Relaxed surfaces of Fe2Ni13O16 (C2/m)

Miller indices refer to the conventional cell with roughly a = 10.2 Å, b = 11.9 Å, c = 5.1 Å, beta = 109.5°. A slab's termination, or an adsorbate's site, needn't be the most stable one. Unless it was free, the lattice is the bulk crystal's, which may come from another functional.

A (241) slab (10 Fe, 65 Ni and 80 O atoms, net moment 40 μB), relaxed in r2SCAN:
155
Lattice="8.3334 0 0 0.0563 16.5358 0 0 0 22.6667" pbc="T T F"
O 0.105 16.45 6.931
O 4.176 8.297 7.146
O 0.19 12.476 7.144
Ni 0.013 1.98 7.237
O 2.09 2.044 7.223
Ni 4.209 2.05 7.209
O 6.285 2.053 7.218
O 0.025 4.107 7.192
Ni 2.106 4.131 7.154
O 4.205 4.115 7.177
Ni 6.294 4.121 7.206
Ni 0.039 6.196 7.202
O 2.114 6.194 7.194
Ni 4.191 6.194 7.193
O 6.279 6.187 7.193
Ni 6.288 8.227 7.189
O 0.038 8.283 7.178
Ni 2.101 8.272 7.19
O 6.235 10.203 7.185
O 2.167 10.308 7.175
Ni 8.31 10.419 7.17
Fe 4.312 10.451 7.244
Ni 2.131 12.408 7.199
O 4.089 12.373 7.186
Ni 4.275 14.439 7.194
O 2.131 14.5 7.21
Ni 2.13 16.52 7.211
O 4.231 16.526 7.181
Ni 6.334 0.033 7.262
Fe 8.369 14.485 7.256
O 6.349 14.597 7.256
O 2.119 4.089 9.142
O 2.169 0.035 9.246
O 6.268 4.116 9.245
Ni 6.279 6.189 9.239
Ni 0.03 8.27 9.229
O 2.104 8.254 9.245
Ni 4.191 8.265 9.196
O 6.281 8.267 9.247
Ni 2.109 10.335 9.228
Ni 6.297 10.371 9.216
O 8.36 10.352 9.226
Ni 4.212 12.409 9.24
Ni 8.336 12.406 9.194
Fe 6.311 14.462 9.227
Ni 4.221 16.533 9.248
Ni 6.287 2.024 9.259
O 0.032 2.115 9.288
Fe 2.066 2.06 9.252
O 4.162 2.081 9.273
Ni 0.06 4.134 9.273
Ni 4.166 4.127 9.253
Ni 2.096 6.149 9.262
O 0.025 6.185 9.259
O 4.179 6.184 9.258
O 4.204 10.342 9.264
O 2.123 12.414 9.272
O 6.264 12.441 9.348
O 4.218 14.447 9.252
O 8.354 14.418 9.255
Ni 2.102 14.515 9.254
O 6.211 16.504 9.297
O 4.207 8.227 11.199
Ni 6.256 0.013 11.335
O 2.055 2.004 11.305
Fe 0.037 2.077 11.311
Ni 4.133 2.119 11.346
O 6.261 2.057 11.336
Ni 6.257 4.141 11.333
O 4.274 4.188 11.313
Ni 0.048 6.163 11.321
O 6.253 6.225 11.331
Ni 6.258 8.269 11.332
O 8.36 8.267 11.302
Ni 0.037 10.341 11.313
O 2.115 10.329 11.327
O 6.274 10.318 11.34
O 0.053 12.417 11.326
Ni 2.119 12.409 11.333
O 4.184 12.401 11.34
Ni 6.285 12.409 11.333
O 2.122 14.489 11.34
O 6.297 14.5 11.326
Ni 8.381 14.527 11.309
Ni 2.093 16.533 11.31
O 4.154 0.015 11.365
O 8.24 4.094 11.354
Fe 4.143 6.205 11.355
O 2.126 6.278 11.362
Ni 2.144 8.285 11.357
Ni 4.189 10.291 11.358
Ni 4.2 14.477 11.354
O 8.307 0.055 11.467
O 6.306 12.377 13.318
O 2.077 0.028 13.421
Ni 4.151 0.012 13.438
O 6.233 0.015 13.42
Ni 2.085 2.133 13.405
O 4.156 2.097 13.408
Ni 6.235 2.093 13.427
O 8.335 2.098 13.409
Ni 4.121 4.148 13.394
Ni 0.014 4.155 13.414
O 6.246 4.166 13.422
Fe 2.115 6.222 13.414
O 4.149 6.167 13.378
O 8.352 6.201 13.393
Ni 6.227 6.258 13.408
O 2.011 8.247 13.42
O 6.36 8.314 13.37
Ni 8.35 8.285 13.419
Ni 2.135 10.303 13.413
O 4.216 10.4 13.412
Fe 6.259 10.356 13.44
O 8.352 10.371 13.414
O 2.114 12.404 13.394
Ni 8.359 12.409 13.427
Ni 2.128 14.483 13.438
O 4.21 14.466 13.441
O 8.367 14.476 13.403
Ni 8.324 0.018 13.471
O 2.061 4.193 13.525
Ni 4.235 12.412 13.473
Ni 6.274 14.447 13.451
O 2.09 6.238 15.444
O 6.229 6.23 15.448
Ni 4.168 6.302 15.43
Ni 6.18 8.249 15.405
O 6.222 10.221 15.411
Fe 4.202 10.333 15.41
Fe 8.258 14.367 15.422
Ni 2.08 0.01 15.477
O 4.142 -0.001 15.488
Ni 6.226 0.055 15.478
O 2.066 2.088 15.473
Ni 4.141 2.087 15.465
O 6.235 2.096 15.474
Ni 8.323 2.088 15.473
Ni 2.075 4.151 15.512
O 4.156 4.176 15.475
Ni 6.22 4.161 15.46
O 8.309 4.167 15.489
Ni 8.305 6.232 15.458
Ni 2.107 8.298 15.456
O 8.339 8.292 15.486
O 2.106 10.318 15.457
Ni 8.296 10.379 15.473
O 4.047 12.342 15.523
O 0.148 12.445 15.48
Ni 2.106 12.41 15.468
Ni 4.261 14.399 15.497
O 2.07 14.51 15.492
O 6.335 14.615 15.482
O 0.061 16.521 15.521
O 4.132 8.368 15.736

A (20-1) slab (6 Fe, 39 Ni and 48 O atoms, net moment 22.6 μB), relaxed in r2SCAN with the first 31 atoms held:
93
Lattice="8.3334 0 0 -0.0283 8.3333 0 0 0 24.5845" pbc="T T F"
Ni 4.171 0.024 11.247
Ni 6.257 2.097 11.247
O 8.243 2.118 11.204
Ni 4.128 4.142 11.237
Ni 0.01 4.171 11.247
Ni 2.076 6.264 11.247
Ni 6.243 6.264 11.247
O 8.311 6.269 11.237
O 2.09 8.251 11.204
O 6.241 8.332 11.237
Ni 0.053 0.053 11.256
O 4.271 2.076 11.29
O 6.245 4.196 11.257
O 2.062 4.278 11.29
O 4.175 6.259 11.257
O 4.144 4.158 13.247
O 0.027 0.028 13.301
O 4.18 0.032 13.295
Ni 6.277 0.015 13.314
Ni 2.1 0.052 13.268
Ni 0.045 2.1 13.268
Fe 4.156 2.129 13.314
O 6.253 2.112 13.333
O 0.018 4.18 13.295
Fe 2.115 4.163 13.314
Ni -0.006 6.277 13.314
O 2.091 6.26 13.333
O 6.244 6.265 13.327
O 2.127 2.134 13.381
Ni 6.226 4.192 13.359
Ni 4.171 6.24 13.359
O 6.086 0.017 7.141
Ni 6.286 2.038 7.107
Ni 2.047 2.054 7.101
Ni 4.168 4.182 7.143
O 6.248 4.18 7.14
O -0.004 6.086 7.141
Ni 2.017 6.293 7.107
O 4.159 6.262 7.14
Ni 6.306 6.327 7.11
Ni 4.191 0.009 7.151
O 4.156 2.089 7.158
O 8.318 2.264 7.196
Ni -0.005 4.191 7.151
O 2.075 4.163 7.158
O 2.236 8.326 7.196
O 2.056 2.063 9.106
Ni 8.309 6.279 9.127
Ni 6.25 8.33 9.127
O 0.035 0.035 9.248
Fe 2.057 0.026 9.157
O 4.158 0.015 9.219
Fe 0.019 2.057 9.157
Ni 4.135 2.092 9.203
O 6.257 2.08 9.161
Ni 2.078 4.142 9.203
O 0.001 4.158 9.219
O 4.151 4.165 9.196
Ni 6.237 4.179 9.162
O 2.059 6.264 9.161
Ni 4.158 6.251 9.162
O 6.237 6.259 9.172
Ni 0.035 0.035 15.396
O 2.103 0.024 15.381
Ni 4.191 0.023 15.407
O 6.294 0.018 15.397
O 4.211 2.014 15.358
O 0.017 2.103 15.381
Ni 2.141 2.148 15.403
Ni 6.256 2.119 15.389
Ni 0.009 4.191 15.407
O 2 4.218 15.358
O 6.337 4.196 15.378
O -0.004 6.294 15.397
Ni 2.098 6.263 15.389
Ni 6.24 6.261 15.389
O 4.174 6.352 15.378
Fe 6.156 4.208 17.303
Fe 4.187 6.171 17.303
Ni 2.114 0.027 17.428
Ni 6.273 0.045 17.44
Ni 0.019 2.114 17.428
O 2.105 2.112 17.437
Ni 4.167 2.138 17.391
O 6.257 2.135 17.45
Ni 2.124 4.174 17.391
Ni 0.023 6.273 17.44
O 2.113 6.265 17.45
O 0.025 0.025 17.464
O 4.198 0.001 17.487
O -0.013 4.198 17.487
O 6.247 6.268 17.489
O 4.188 4.203 17.697
